Relaxed point defects in FeOs3Nb4Sb4 (P-43m)

Each is one defect in a periodic cell, named by the atoms that it adds and removes. Nearby atoms may have rearranged, and its site needn't be the most stable one. Unless it was free, the lattice is the bulk crystal's, which may come from another functional.

Os in place of one Sb atom (Fe4Nb16Os13Sb15, charge -1), relaxed in r2SCAN:
48
Lattice="6.138 -6.138 -6.138 6.138 6.138 -6.138 6.138 -6.138 6.138" pbc="T T T"
Sb 10.785 -1.49 -7.676
Nb 13.784 -1.537 -7.652
Nb 10.74 1.51 -7.66
Sb 7.648 -4.628 -7.635
Os 9.217 -3.06 -6.16
Os 15.313 -3.097 -6.126
Os 9.18 3.048 -6.138
Fe 6.228 -6.061 -6.049
Sb 7.613 -1.509 -4.663
Sb 7.649 -7.645 -4.628
Sb 10.77 -4.651 -4.649
Sb 4.642 -4.628 -4.628
Nb 7.651 -4.628 -4.626
Nb 13.759 -4.649 -4.641
Nb 10.722 -1.535 -4.64
Sb 13.736 -1.522 -4.628
Nb 7.635 1.491 -4.642
Sb 10.765 1.473 -4.643
Os 9.215 -6.175 -3.062
Os 15.321 -6.131 -3.101
Os 6.117 -3.06 -3.06
Os 9.226 -0.09 -3.051
Os 6.139 3.048 -3.096
Os 12.144 -3.006 -2.988
Nb 7.636 -1.535 -1.555
Sb 10.783 -7.696 -1.494
Nb 13.779 -7.657 -1.539
Sb 7.628 -4.651 -1.507
Nb 10.741 -4.679 -1.536
Sb 13.743 -4.638 -1.511
Sb 4.601 -1.49 -1.492
Nb 13.677 -1.471 -1.465
Os 10.798 -1.439 -1.479
Nb 10.804 1.381 -1.472
Nb 4.617 1.51 -1.537
Sb 7.633 1.473 -1.512
Os 9.289 -3.006 -0.133
Fe 12.273 -6.171 -0.004
Fe 6.138 -6.138 -0.019
Fe 6.12 0 -0.001
Nb 10.812 -1.471 1.4
Nb 10.738 -7.657 1.502
Nb 7.635 -4.649 1.482
Sb 10.766 -4.638 1.466
Nb 4.625 -1.537 1.507
Sb 7.649 -1.522 1.459
Os 9.175 -6.131 3.044
Os 6.151 -3.097 3.036

Os in place of one Sb atom (Fe4Nb16Os13Sb15, charge -3, atomic moments summing to 1.9 μB), loosely relaxed in r2SCAN:
48
Lattice="6.138 -6.138 -6.138 6.138 6.138 -6.138 6.138 -6.138 6.138" pbc="T T T"
Sb 10.795 -1.482 -7.651
Sb 7.649 -4.628 -7.635
Os 9.221 -3.056 -6.156
Fe 6.214 -6.063 -6.071
Fe 12.274 -6.131 -6.139
Os 15.339 -3.076 -6.138
Fe 6.149 -0.017 -6.136
Os 9.201 3.063 -6.142
Sb 10.788 -4.644 -4.655
Sb 7.631 -1.494 -4.655
Sb 7.644 -7.633 -4.641
Sb 4.65 -4.628 -4.636
Nb 7.66 -4.615 -4.625
Nb 13.782 -4.64 -4.638
Nb 10.768 -1.506 -4.578
Sb 13.762 -1.51 -4.644
Nb 7.647 1.509 -4.638
Sb 10.779 1.489 -4.648
Os 9.217 -6.153 -3.069
Os 15.341 -6.13 -3.092
Os 6.129 -3.055 -3.063
Os 12.253 -3.073 -3.066
Os 9.196 -0.016 -3.089
Os 6.143 3.063 -3.084
Nb 7.659 -7.654 -1.52
Sb 10.793 -7.651 -1.492
Nb 13.792 -7.649 -1.526
Nb 4.622 -4.616 -1.522
Sb 7.631 -4.644 -1.498
Nb 10.764 -4.591 -1.521
Sb 13.766 -4.642 -1.502
Sb 4.634 -1.482 -1.49
Nb 7.708 -1.506 -1.517
Os 10.799 -1.464 -1.486
Nb 13.667 -1.482 -1.5
Nb 10.791 1.388 -1.494
Nb 4.625 1.522 -1.526
Sb 7.637 1.489 -1.506
Fe 6.146 -6.131 -0.011
Os 9.219 -3.073 -0.031
Nb 10.785 -1.482 1.382
Nb 10.759 -7.649 1.507
Nb 7.647 -4.64 1.497
Sb 10.783 -4.642 1.481
Nb 4.627 -1.516 1.512
Sb 7.641 -1.509 1.477
Os 9.193 -6.131 3.056
Os 6.147 -3.076 3.054

Os in place of one Sb atom (Fe4Nb16Os13Sb15, charge +2, atomic moments summing to 1.1 μB), loosely relaxed in r2SCAN:
48
Lattice="6.138 -6.138 -6.138 6.138 6.138 -6.138 6.138 -6.138 6.138" pbc="T T T"
Sb 10.788 -1.491 -7.658
Nb 10.757 1.517 -7.653
Sb 7.645 -4.635 -7.639
Os 9.21 -3.064 -6.136
Os 15.332 -3.065 -6.132
Fe 6.154 -0.004 -6.131
Os 9.194 3.059 -6.131
Sb 10.798 -4.642 -4.651
Nb 10.775 -1.514 -4.669
Sb 4.645 -4.633 -4.64
Nb 7.685 -4.585 -4.6
Nb 13.788 -4.638 -4.644
Sb 7.651 -1.474 -4.635
Sb 13.762 -1.509 -4.635
Nb 7.649 1.515 -4.635
Sb 10.775 1.487 -4.636
Os 9.203 -6.136 -3.083
Os 15.333 -6.124 -3.088
Os 6.15 -3.064 -3.075
Os 6.154 3.06 -3.09
Os 12.165 -2.979 -2.976
Os 9.35 -0.128 -2.935
Nb 10.777 -10.73 -1.507
Nb 7.653 -7.652 -1.517
Sb 10.788 -7.641 -1.498
Nb 13.792 -7.641 -1.52
Nb 10.762 -4.665 -1.524
Sb 7.635 -4.641 -1.486
Sb 13.764 -4.634 -1.505
Sb 4.626 -1.492 -1.498
Nb 7.616 -1.513 -1.51
Os 10.792 -1.506 -1.495
Nb 4.631 1.516 -1.528
Sb 7.648 1.487 -1.509
Os 9.313 -2.976 -0.122
Fe 12.159 -0.087 -0.124
Fe 6.142 -6.139 0.002
Fe 6.149 -0.002 -0.006
Nb 10.766 -7.64 1.508
Nb 7.64 -4.638 1.502
Sb 10.78 -4.634 1.478
Sb 1.492 -1.483 1.482
Nb 4.63 -1.515 1.506
Sb 7.651 -1.508 1.478
Nb 10.764 -1.503 1.504
Os 9.196 -6.124 3.047
Os 6.153 -3.066 3.047
Nb 7.649 -7.642 4.617

Os in place of one Sb atom (Fe4Nb16Os13Sb15, charge -2, atomic moments summing to 0.9 μB), relaxed in r2SCAN:
48
Lattice="6.138 -6.138 -6.138 6.138 6.138 -6.138 6.138 -6.138 6.138" pbc="T T T"
Sb 10.795 -1.484 -7.675
Nb 13.795 -1.521 -7.657
Nb 10.75 1.518 -7.655
Sb 7.659 -4.621 -7.639
Os 9.226 -3.053 -6.162
Fe 6.222 -6.038 -6.063
Os 15.335 -3.073 -6.134
Fe 6.153 -0.017 -6.132
Os 9.189 3.053 -6.128
Sb 10.78 -4.648 -4.66
Sb 7.648 -7.623 -4.638
Sb 4.646 -4.621 -4.626
Nb 7.659 -4.607 -4.627
Nb 13.772 -4.633 -4.638
Sb 7.642 -1.491 -4.643
Nb 10.764 -1.53 -4.623
Sb 13.76 -1.507 -4.64
Nb 7.652 1.504 -4.633
Sb 10.78 1.479 -4.636
Os 9.222 -6.151 -3.064
Os 15.334 -6.125 -3.099
Os 6.123 -3.053 -3.059
Os 12.217 -3.051 -3.053
Os 6.157 3.054 -3.096
Os 9.273 -0.088 -3.012
Sb 10.795 -7.658 -1.489
Nb 13.792 -7.645 -1.528
Sb 7.625 -4.648 -1.505
Nb 10.75 -4.629 -1.535
Sb 13.758 -4.635 -1.504
Sb 4.61 -1.484 -1.489
Nb 7.663 -1.53 -1.521
Os 10.812 -1.453 -1.473
Nb 13.656 -1.469 -1.486
Nb 10.819 1.428 -1.466
Nb 4.63 1.518 -1.535
Sb 7.649 1.479 -1.505
Os 9.232 -3.051 -0.068
Fe 6.141 -6.135 -0.02
Fe 6.127 0.004 -0.007
Nb 10.799 -1.469 1.37
Nb 10.757 -7.645 1.507
Nb 7.648 -4.633 1.487
Sb 10.781 -4.635 1.473
Nb 4.628 -1.521 1.51
Sb 7.645 -1.506 1.475
Os 9.186 -6.126 3.049
Os 6.151 -3.074 3.05

Sb in place of one Fe atom (Fe3Nb16Os12Sb17, charge +1), loosely relaxed in r2SCAN:
48
Lattice="6.138 -6.138 -6.138 6.138 6.138 -6.138 6.138 -6.138 6.138" pbc="T T T"
Nb 10.692 -1.605 -10.603
Sb 13.884 -1.647 -10.571
Sb 10.562 1.708 -10.512
Os 9.201 -0.034 -9.167
Os 12.257 -3.14 -9.131
Sb 10.789 -1.517 -7.601
Nb 13.808 -1.534 -7.599
Nb 10.76 1.502 -7.571
Os 9.168 -3.108 -6.15
Fe 12.277 -0.005 -6.137
Os 9.183 3.068 -6.144
Sb 6.075 -5.989 -5.993
Sb 10.774 -4.679 -4.678
Nb 13.747 -4.662 -4.655
Sb 7.618 -1.506 -4.67
Nb 10.753 -1.54 -4.692
Sb 13.773 -1.512 -4.66
Sb 4.666 1.498 -4.667
Sb 10.779 1.493 -4.663
Nb 4.652 -1.466 -4.647
Nb 7.641 1.47 -4.627
Nb 7.778 -4.513 -4.435
Os 12.3 -3.136 -3.166
Os 9.186 -0.006 -3.129
Os 9.247 -6.132 -3.008
Os 6.157 -3.052 -3.018
Sb 10.728 -1.621 -1.716
Nb 13.748 -1.473 -1.586
Sb 10.799 -7.651 -1.494
Nb 13.761 -7.622 -1.525
Sb 7.642 -4.651 -1.461
Nb 10.79 -4.65 -1.531
Sb 13.766 -4.621 -1.497
Sb 4.621 -1.498 -1.487
Nb 7.647 -1.497 -1.517
Nb 4.638 1.468 -1.52
Sb 7.656 1.465 -1.486
Os 9.233 -9.219 -0.008
Fe 12.281 -6.149 -0.016
Os 9.253 -3.05 -0.013
Fe 6.142 -0.014 -0.02
Nb 7.665 -4.619 1.44
Nb 4.633 -1.498 1.495
Sb 7.652 -1.484 1.458
Os 9.231 -6.174 2.999
Os 6.122 -3.011 2.97
Sb 7.736 -4.52 4.387
Nb 4.578 -4.556 4.472

Sb in place of one Fe atom (Fe3Nb16Os12Sb17, charge +3), relaxed in r2SCAN:
48
Lattice="6.138 -6.138 -6.138 6.138 6.138 -6.138 6.138 -6.138 6.138" pbc="T T T"
Sb 10.797 -1.506 -7.62
Nb 10.789 1.478 -7.587
Os 15.326 -3.062 -6.17
Os 9.265 3.004 -6.164
Os 9.222 -3.072 -6.141
Sb 6.005 -5.96 -5.975
Sb 10.782 -4.678 -4.671
Nb 13.721 -4.659 -4.659
Sb 7.633 -1.494 -4.663
Nb 10.775 -1.529 -4.67
Nb 7.656 1.471 -4.651
Sb 13.773 -1.513 -4.643
Sb 10.805 1.461 -4.644
Nb 16.76 -7.755 -4.487
Nb 7.782 -4.497 -4.471
Sb 16.641 -4.383 -4.369
Os 15.325 -6.175 -3.055
Os 6.163 -3.059 -3.052
Os 12.294 -3.134 -3.134
Os 9.182 0 -3.099
Os 6.135 3.07 -3.079
Os 9.231 -6.136 -3.047
Sb 10.716 -1.641 -1.687
Nb 10.627 1.622 -1.633
Nb 7.642 -7.636 -1.5
Sb 10.796 -7.635 -1.499
Nb 13.769 -7.622 -1.5
Sb 7.642 -4.651 -1.473
Nb 10.782 -4.66 -1.524
Sb 13.778 -4.631 -1.506
Sb 4.642 -1.511 -1.498
Nb 7.636 -1.498 -1.511
Nb 4.665 1.483 -1.518
Sb 7.615 1.486 -1.51
Fe 6.156 -6.155 0.002
Fe 12.281 -6.148 -0.012
Os 9.212 -3.067 -0.001
Fe 6.132 -0.013 -0.027
Nb 10.795 -7.592 1.475
Nb 7.651 -4.655 1.465
Sb 10.804 -4.639 1.468
Nb 4.666 -1.529 1.498
Sb 7.617 -1.504 1.476
Sb 1.693 -1.653 1.568
Os 9.235 -6.174 3.035
Os 6.134 -3.07 3.048
Sb 7.799 -4.533 4.47
Nb 7.64 -7.62 4.635

Sb in place of one Fe atom (Fe3Nb16Os12Sb17, charge +2, atomic moments summing to 0.8 μB), relaxed in r2SCAN:
48
Lattice="6.138 -6.138 -6.138 6.138 6.138 -6.138 6.138 -6.138 6.138" pbc="T T T"
Nb 10.62 -1.653 -10.577
Os 12.261 -3.098 -9.175
Os 9.186 -0.024 -9.179
Sb 10.786 -1.501 -7.603
Nb 10.763 1.501 -7.592
Os 9.187 -3.092 -6.155
Os 9.204 3.059 -6.163
Fe 12.272 -0.002 -6.137
Sb 6.143 -6.1 -5.833
Sb 10.789 -4.668 -4.681
Nb 13.741 -4.647 -4.663
Sb 7.613 -1.495 -4.681
Nb 10.758 -1.525 -4.681
Sb 13.771 -1.504 -4.656
Nb 7.636 1.46 -4.652
Sb 10.777 1.494 -4.653
Nb 7.821 -4.468 -4.418
Sb 16.681 -4.422 -4.417
Sb 7.844 4.429 -4.432
Os 12.292 -3.117 -3.151
Os 9.179 0.002 -3.135
Os 9.231 -6.125 -3.033
Os 6.148 -3.054 -3.041
Sb 10.71 -1.6 -1.697
Nb 7.652 -7.652 -1.461
Sb 10.787 -7.66 -1.51
Nb 13.759 -7.627 -1.53
Sb 7.629 -4.648 -1.461
Nb 10.789 -4.647 -1.529
Sb 13.765 -4.62 -1.51
Sb 4.622 -1.493 -1.506
Nb 7.637 -1.49 -1.525
Nb 4.64 1.48 -1.524
Sb 7.659 1.483 -1.509
Os 9.209 -9.204 -0.024
Fe 12.272 -6.142 -0.028
Os 9.226 -3.054 -0.015
Fe 6.138 -0.001 -0.04
Nb 10.78 -7.603 1.479
Nb 7.652 -4.622 1.453
Sb 10.799 -4.645 1.461
Nb 4.659 -1.499 1.48
Sb 7.63 -1.479 1.455
Os 9.23 -6.159 3.002
Os 6.119 -3.023 2.982
Sb 7.716 -4.534 4.427
Nb 7.611 -7.603 4.562
Nb 4.655 -4.647 4.553

Sb in place of one Fe atom (Fe3Nb16Os12Sb17, charge +4, atomic moments summing to 0.8 μB), relaxed in r2SCAN:
48
Lattice="6.138 -6.138 -6.138 6.138 6.138 -6.138 6.138 -6.138 6.138" pbc="T T T"
Os 12.269 -3.072 -9.199
Sb 10.792 -1.497 -7.617
Sb 7.636 1.505 -7.636
Nb 10.784 1.486 -7.593
Os 15.333 -3.07 -6.163
Os 9.23 -3.063 -6.131
Sb 18.292 -6.092 -6.042
Sb 10.791 -4.651 -4.654
Sb 7.636 -1.501 -4.658
Nb 10.778 -1.505 -4.678
Sb 13.777 -1.502 -4.654
Sb 4.662 1.497 -4.661
Nb 7.641 1.471 -4.656
Nb 13.727 -4.651 -4.65
Nb 16.741 -7.779 -4.467
Nb 7.764 -4.538 -4.511
Sb 16.681 -4.422 -4.407
Os 15.327 -6.162 -3.055
Os 6.163 -3.074 -3.062
Os 12.304 -3.087 -3.102
Os 9.185 0.015 -3.098
Os 9.238 -6.12 -3.046
Sb 10.626 -1.67 -1.703
Sb 1.669 1.622 -1.668
Nb 1.57 -1.52 -1.568
Nb 10.634 1.615 -1.64
Nb 7.641 -7.63 -1.479
Sb 10.797 -7.638 -1.497
Nb 13.772 -7.618 -1.498
Nb 10.791 -4.666 -1.504
Sb 7.64 -4.648 -1.483
Sb 4.655 -1.503 -1.5
Nb 7.612 -1.492 -1.506
Nb 4.669 1.488 -1.51
Sb 7.619 1.491 -1.501
Fe 6.15 -6.144 -0.002
Fe 12.28 -6.142 -0.006
Os 3.103 -3.092 -0.031
Os 9.197 -3.069 0.006
Fe 6.136 -0.004 -0.015
Nb 10.799 -7.602 1.475
Sb 4.655 -4.652 1.484
Nb 7.646 -4.65 1.464
Nb 4.673 -1.505 1.497
Sb 7.615 -1.496 1.484
Sb 1.699 -1.663 1.644
Os 9.242 -6.178 3.032
Os 6.131 -3.064 3.043

Sb in place of one Os atom (Fe4Nb16Os11Sb17, charge +1, atomic moments summing to 1.9 μB), loosely relaxed in r2SCAN:
48
Lattice="6.138 -6.138 -6.138 6.138 6.138 -6.138 6.138 -6.138 6.138" pbc="T T T"
Os 12.277 -3.072 -9.197
Os 9.277 0.009 -9.209
Sb 7.68 1.523 -7.66
Nb 7.671 4.599 -7.658
Nb 10.767 -4.578 -7.619
Sb 13.76 -4.639 -7.61
Nb 13.789 -1.567 -7.618
Sb 10.796 -1.505 -7.61
Nb 10.809 1.457 -7.558
Os 9.17 -3.074 -6.162
Fe 12.31 -6.026 -6.011
Fe 12.245 -0.119 -6.011
Sb 16.895 -4.831 -4.86
Sb 7.662 -1.313 -4.858
Nb 7.674 -4.732 -4.762
Nb 10.744 -7.62 -4.556
Sb 13.768 -7.612 -4.618
Sb 10.75 -4.609 -4.6
Nb 13.8 -4.61 -4.61
Nb 10.753 -1.536 -4.608
Sb 13.807 -1.537 -4.598
Sb 4.658 1.513 -4.646
Sb 10.79 1.467 -4.618
Nb 7.654 1.57 -4.642
Sb 7.622 4.622 -4.645
Sb 6.132 -3.067 -3.184
Os 9.143 -6.127 -3.058
Os 12.276 -3.074 -3.057
Os 3.135 -0.017 -3.057
Os 9.14 -0.015 -3.069
Nb 13.809 -7.63 -1.593
Nb 10.747 1.486 -1.594
Sb 10.79 -7.615 -1.535
Nb 10.743 -4.605 -1.521
Sb 10.741 -1.531 -1.522
Nb 7.606 -1.465 -1.424
Sb 7.607 -4.796 -1.292
Sb 4.67 -1.347 -1.288
Fe 12.25 -6.044 -0.104
Fe 12.304 -0.1 -0.105
Os 9.245 -9.209 -0.025
Os 3.103 -3.075 0.031
Os 9.174 -3.068 0.031
Nb 10.735 -7.544 1.369
Nb 10.763 -1.574 1.496
Nb 7.673 -4.662 1.581
Os 6.139 -3.072 3.062
Sb 7.63 -4.667 4.604

Sb in place of one Os atom (Fe4Nb16Os11Sb17, charge +3), relaxed in r2SCAN:
48
Lattice="6.138 -6.138 -6.138 6.138 6.138 -6.138 6.138 -6.138 6.138" pbc="T T T"
Os 9.266 0.024 -9.223
Nb 10.777 -4.572 -7.68
Nb 13.787 -1.567 -7.675
Sb 13.768 -4.616 -7.649
Sb 10.799 -1.531 -7.65
Nb 10.649 1.348 -7.446
Os 9.192 -3.088 -6.179
Fe 12.31 -6.116 -6.101
Fe 12.262 -0.026 -6.101
Sb 16.939 -4.772 -4.847
Sb 7.619 -1.394 -4.828
Nb 7.561 -4.584 -4.685
Sb 10.76 -4.632 -4.651
Nb 4.71 -1.546 -4.694
Nb 7.64 1.537 -4.658
Sb 13.775 -7.622 -4.588
Nb 13.813 -4.603 -4.632
Nb 10.747 -1.537 -4.634
Sb 10.786 1.482 -4.579
Nb 10.756 -7.648 -4.538
Os 12.281 -9.21 -3.063
Os 9.147 -6.11 -3.08
Os 12.278 -3.07 -3.11
Os 3.138 -0.028 -3.079
Os 9.155 -0.031 -3.084
Os 6.14 3.068 -3.1
Sb 6.08 -3.088 -2.775
Nb 13.806 -7.625 -1.573
Nb 10.755 1.48 -1.578
Sb 10.787 -7.61 -1.519
Nb 10.777 -4.608 -1.55
Sb 13.781 -4.609 -1.542
Sb 10.769 -1.535 -1.542
Nb 13.777 -1.536 -1.548
Sb 7.757 -4.824 -1.294
Nb 7.724 -1.377 -1.341
Sb 4.517 -1.3 -1.266
Fe 12.26 -6.06 -0.124
Fe 12.302 -0.083 -0.13
Os 9.235 -9.192 -0.037
Os 3.094 -3.076 0.028
Os 9.176 -3.065 0.017
Sb 7.666 -7.648 1.491
Sb 10.796 -4.661 1.456
Sb 1.485 -1.475 1.459
Nb 10.779 -1.549 1.479
Nb 7.663 -4.634 1.586
Sb 7.64 -4.67 4.617

Sb in place of one Os atom (Fe4Nb16Os11Sb17, charge -1), relaxed in r2SCAN:
48
Lattice="6.138 -6.138 -6.138 6.138 6.138 -6.138 6.138 -6.138 6.138" pbc="T T T"
Os 9.269 0.023 -9.227
Nb 10.755 -4.568 -7.616
Nb 13.777 -1.567 -7.617
Sb 10.794 -1.493 -7.633
Nb 10.761 1.451 -7.529
Os 9.176 -3.068 -6.189
Fe 12.296 -6.001 -6.002
Fe 12.239 -0.133 -6.006
Sb 16.928 -4.797 -4.881
Sb 7.6 -1.357 -4.863
Nb 7.612 -4.669 -4.725
Nb 7.636 1.559 -4.667
Sb 13.753 -7.601 -4.62
Sb 10.72 -4.601 -4.602
Nb 13.786 -4.607 -4.633
Nb 10.741 -1.531 -4.632
Sb 13.811 -1.537 -4.601
Sb 4.655 1.489 -4.649
Sb 10.783 1.464 -4.614
Sb 7.607 4.649 -4.649
Nb 10.719 -7.613 -4.545
Os 9.133 -6.119 -3.056
Sb 6.097 -3.073 -3.056
Os 12.264 -3.069 -3.074
Os 3.125 -0.019 -3.055
Os 9.125 -0.025 -3.088
Os 6.13 3.068 -3.075
Nb 13.815 -7.613 -1.596
Nb 10.717 1.474 -1.599
Sb 10.785 -7.603 -1.52
Nb 10.743 -4.607 -1.512
Sb 13.81 -4.599 -1.546
Sb 10.722 -1.538 -1.542
Nb 13.786 -1.53 -1.513
Sb 7.604 1.488 -1.494
Nb 7.615 -1.469 -1.408
Sb 7.608 -4.796 -1.276
Sb 4.648 -1.327 -1.261
Os 9.218 -9.205 -0.052
Fe 12.245 -6.009 -0.138
Fe 12.293 -0.134 -0.138
Os 3.081 -3.073 0.044
Os 9.177 -3.069 0.046
Nb 10.765 -7.597 1.4
Nb 10.76 -1.564 1.472
Nb 7.677 -4.662 1.592
Os 6.129 -3.068 3.067
Sb 7.612 -4.673 4.622

Sb in place of one Os atom (Fe4Nb16Os11Sb17, charge +2, atomic moments summing to 0.9 μB), loosely relaxed in r2SCAN:
48
Lattice="6.138 -6.138 -6.138 6.138 6.138 -6.138 6.138 -6.138 6.138" pbc="T T T"
Os 12.277 -3.073 -9.187
Os 9.271 0.018 -9.206
Nb 7.67 4.594 -7.654
Sb 13.759 -4.652 -7.603
Nb 10.771 -4.587 -7.619
Nb 13.782 -1.556 -7.622
Sb 10.794 -1.486 -7.606
Sb 7.668 1.509 -7.641
Os 9.17 -3.074 -6.166
Fe 12.296 -6.037 -6.005
Fe 12.252 -0.095 -6.013
Sb 16.861 -4.818 -4.858
Sb 7.729 -1.319 -4.856
Nb 7.701 -4.752 -4.793
Nb 10.748 -7.619 -4.561
Sb 13.772 -7.612 -4.618
Sb 10.757 -4.607 -4.596
Nb 13.785 -4.615 -4.604
Nb 10.771 -1.533 -4.603
Sb 13.79 -1.541 -4.599
Sb 4.655 1.518 -4.63
Sb 10.785 1.472 -4.621
Nb 7.644 1.564 -4.621
Nb 4.626 4.571 -4.626
Sb 7.623 4.614 -4.637
Sb 6.167 -3.041 -3.266
Os 9.147 -6.118 -3.058
Os 3.129 -0.031 -3.058
Os 9.144 -0.022 -3.074
Os 12.274 -3.077 -3.041
Nb 13.801 -7.641 -1.598
Nb 10.746 1.488 -1.595
Sb 10.782 -7.628 -1.549
Nb 10.745 -4.611 -1.512
Sb 10.745 -1.526 -1.508
Nb 4.706 -4.619 -1.442
Nb 7.594 -1.495 -1.418
Sb 7.612 -4.779 -1.298
Sb 4.67 -1.366 -1.29
Fe 12.249 -6.104 -0.058
Fe 12.303 -0.069 -0.083
Os 9.232 -9.204 -0.032
Os 3.096 -3.084 0.032
Os 9.18 -3.069 0.034
Nb 10.694 -7.526 1.339
Nb 7.666 -4.666 1.577
Os 6.14 -3.073 3.06
Sb 7.632 -4.664 4.589

Sb in place of one Os atom (Fe4Nb16Os11Sb17, charge +4, atomic moments summing to 0.9 μB), loosely relaxed in r2SCAN:
48
Lattice="6.138 -6.138 -6.138 6.138 6.138 -6.138 6.138 -6.138 6.138" pbc="T T T"
Os 9.237 0.004 -9.215
Nb 10.776 -4.574 -7.68
Nb 13.79 -1.572 -7.675
Sb 13.776 -4.614 -7.643
Sb 10.797 -1.535 -7.643
Nb 10.647 1.338 -7.458
Os 9.205 -3.091 -6.169
Fe 12.307 -6.134 -6.131
Fe 12.261 -0.019 -6.11
Sb 16.874 -4.795 -4.813
Sb 7.629 -1.384 -4.814
Nb 7.629 -4.624 -4.685
Sb 10.781 -4.634 -4.654
Nb 4.693 -1.494 -4.684
Nb 7.648 1.539 -4.65
Sb 7.624 4.645 -4.666
Nb 10.761 -7.658 -4.56
Sb 13.768 -7.628 -4.606
Nb 13.796 -4.608 -4.628
Nb 10.75 -1.533 -4.627
Sb 10.784 1.485 -4.587
Os 12.278 -9.205 -3.07
Os 9.166 -6.114 -3.09
Os 12.285 -3.061 -3.102
Os 3.12 -0.017 -3.087
Os 9.176 -0.016 -3.071
Os 6.145 3.065 -3.091
Sb 6.081 -3.135 -2.841
Nb 13.8 -7.633 -1.562
Nb 10.763 1.508 -1.563
Sb 10.79 -7.609 -1.517
Nb 10.785 -4.603 -1.548
Sb 13.775 -4.615 -1.533
Sb 10.778 -1.518 -1.529
Nb 13.771 -1.533 -1.548
Nb 7.719 -1.393 -1.383
Sb 7.766 -4.831 -1.302
Sb 4.507 -1.315 -1.305
Fe 12.255 -6.058 -0.107
Fe 12.301 -0.039 -0.073
Os 9.243 -9.19 -0.013
Os 3.092 -3.072 0.013
Os 9.178 -3.059 0.002
Sb 7.657 -7.642 1.489
Sb 10.795 -4.643 1.459
Nb 10.766 -1.561 1.502
Nb 7.651 -4.623 1.575
Sb 7.641 -4.651 4.617

One interstitial Nb atom (Fe9Nb37Os27Sb36, charge +4, atomic moments summing to 1 μB), relaxed in r2SCAN:
109
Lattice="0 -6.138 -12.276 -12.276 0 6.138 -6.138 12.276 0" pbc="T T T"
Sb -1.524 -4.632 -10.776
Sb -4.659 -1.494 -10.791
Nb -4.637 1.5 -10.766
Nb -7.654 4.625 -10.757
Os -6.15 -3.064 -9.21
Os -3.078 -0.009 -9.21
Os -6.149 3.069 -9.202
Os -9.208 6.146 -9.205
Nb -7.656 -4.617 -7.682
Nb -10.77 -1.507 -7.671
Sb -7.654 -1.496 -7.664
Nb -4.637 -1.52 -7.659
Nb -7.665 1.514 -7.657
Nb -10.769 4.629 -7.654
Nb -4.628 4.59 -7.66
Nb -7.679 7.651 -7.655
Sb -4.655 -4.641 -7.64
Sb -1.525 -1.505 -7.645
Sb -10.795 1.503 -7.644
Sb -4.657 1.48 -7.634
Sb -13.775 4.645 -7.63
Sb -7.645 4.641 -7.631
Fe -12.306 0.028 -6.168
Fe -12.26 6.123 -6.161
Fe -12.265 -6.119 -6.128
Os -9.213 -3.062 -6.103
Os -3.072 -3.071 -6.14
Fe -6.153 -0.006 -6.13
Os -15.349 3.076 -6.134
Os -9.219 3.069 -6.14
Os -3.078 3.065 -6.146
Fe -6.167 6.116 -6.116
Nb -10.849 -4.703 -4.712
Sb -10.859 -1.422 -4.717
Nb -7.571 -1.429 -4.718
Sb -13.697 7.557 -4.738
Nb -13.806 -1.516 -4.633
Sb -4.616 -1.494 -4.64
Nb -1.502 -1.515 -4.627
Sb -13.785 1.485 -4.648
Nb -10.772 1.526 -4.637
Sb -7.649 1.521 -4.638
Nb -4.625 1.516 -4.627
Sb -16.921 4.616 -4.633
Nb -13.8 4.598 -4.624
Nb -7.654 4.634 -4.631
Sb -4.648 4.642 -4.646
Sb -10.785 4.651 -4.645
Sb -7.627 7.639 -4.639
Nb -10.739 7.661 -4.625
Os -12.243 -3.066 -3.07
Os -6.175 -3.05 -3.082
Os -9.213 -0.034 -3.076
Os -3.062 0.002 -3.069
Os -12.288 3.071 -3.079
Os -6.145 3.073 -3.07
Os -15.362 6.177 -3.08
Os -9.212 6.155 -3.073
Os -6.128 9.216 -3.066
Nb -9.165 -3.116 -3.02
Nb -4.595 -1.511 -1.524
Nb -13.798 1.505 -1.524
Sb -10.779 1.523 -1.515
Nb -7.654 1.548 -1.525
Sb -4.64 1.502 -1.501
Nb -1.512 1.526 -1.521
Sb -13.789 4.625 -1.509
Nb -10.766 4.638 -1.526
Nb -4.629 4.629 -1.518
Sb -7.633 4.664 -1.5
Sb -4.647 7.631 -1.483
Sb -10.762 7.655 -1.506
Nb -7.641 7.659 -1.511
Sb -7.617 10.793 -1.49
Nb -10.852 -1.424 -1.438
Sb -7.555 -1.39 -1.421
Sb -17.019 7.55 -1.415
Nb -13.709 7.575 -1.437
Fe -12.271 -0.003 -0.015
Fe -6.115 0.032 0.02
Os -9.213 3.081 -0.018
Os -3.068 3.078 -0.003
Fe -12.285 6.149 -0.009
Fe -6.145 6.148 -0.001
Os -15.359 9.226 -0.043
Os -9.206 9.224 -0.002
Sb -10.773 -1.493 1.517
Sb -13.77 1.495 1.486
Nb -10.759 1.524 1.498
Sb -7.639 1.506 1.48
Nb -4.634 1.517 1.504
Nb -13.795 4.627 1.503
Nb -7.656 4.633 1.497
Sb -10.79 4.653 1.478
Sb -13.788 7.648 1.51
Sb -7.64 7.633 1.49
Nb -16.896 7.66 1.537
Nb -10.767 7.661 1.505
Nb -13.792 10.766 1.53
Sb -10.781 10.788 1.495
Os -9.204 0.011 3.065
Os -12.28 3.079 3.058
Os -15.355 6.147 3.06
Os -9.222 6.146 3.063
Os -12.286 9.22 3.06
Sb -10.779 1.511 4.613
Sb -13.78 4.651 4.632
Nb -13.794 7.655 4.624
Nb -16.893 10.767 4.63
